Computed properties of Ca4As2ClBr (P2/m)

Ca4As2ClBr was derived from Sr4As2ClBr (P2/m; itself a constructed crystal) by replacing Sr by Ca.

Structure relaxed by r2SCAN in a DFT program. Relaxed separately: the hybrid HSE06, PBEsol and r2SCAN+rVV10+SOC.

Computing times, on virtual CPUs of a shared AMD EPYC server
Method | k-points | One run
r2SCAN | 4×6×4 | 65 s on 1 CPU
PBEsol | 4×6×4 | 48 s on 1 CPU
r2SCAN+rVV10+SOC | 4×6×4 | 77 s on 2 CPUs
HSE06 | 2×4×2 | 57 s on 1 CPU
HSE12s | 2×4×2 | 55 s on 1 CPU
One run is the wall time to compute the 8-atom cell from scratch, at fixed geometry with those k-points, plus any analysis of its bands, orbitals and charges, which differs between methods. Semilocal runs correct the energies, forces and stresses of HSE06 and HSE12s for a coarse k-mesh, and a single run's time leaves them out.

The formation energy's elemental references include the Br2 molecule. The HSE06 k-mesh is coarse, which can put its gap about 0.1 eV off.

The crystal is monoclinic (P2/m). Its primitive cell in extended XYZ format, in Å:
8
Lattice="0 -2.4759 6.9113 4.289 0 0 0 7.4281 -0.0008" pbc="T T T"
Cl 0 2.476 3.455
As 0 0 0
As 2.144 3.714 0
Br 2.144 -1.238 3.456
Ca 0 4.938 1.466
Ca 0 0.014 5.444
Ca 2.144 1.252 1.48
Ca 2.144 3.7 5.431

At 0 K, r2SCAN finds no imaginary vibration at the zone centre.

Band gap (eV): r2SCAN gives 1.75, HSE06 gives 2.19, PBEsol gives 1.26, r2SCAN+rVV10+SOC gives 1.58
Formation energy (eV/atom): r2SCAN gives −1.885, HSE06 gives −1.750, PBEsol gives −1.652, r2SCAN+rVV10+SOC gives −1.912
Volume per atom (Å³): r2SCAN gives 27.52, HSE06 gives 27.91, PBEsol gives 26.56, r2SCAN+rVV10+SOC gives 27.01
Bulk modulus (GPa): PBEsol gives 35
Harmonic-mean hole mass (m_e): r2SCAN gives 0.66, HSE06 gives 0.60, PBEsol gives 0.56
Shear modulus (GPa): PBEsol gives 21
Debye temperature from elasticity (K): PBEsol gives 277
Highest TO phonon at Γ (cm⁻¹): r2SCAN gives 250, PBEsol gives 247

In r2SCAN the gap is direct; the valence edge is mainly As p; the conduction edge is mainly Ca d.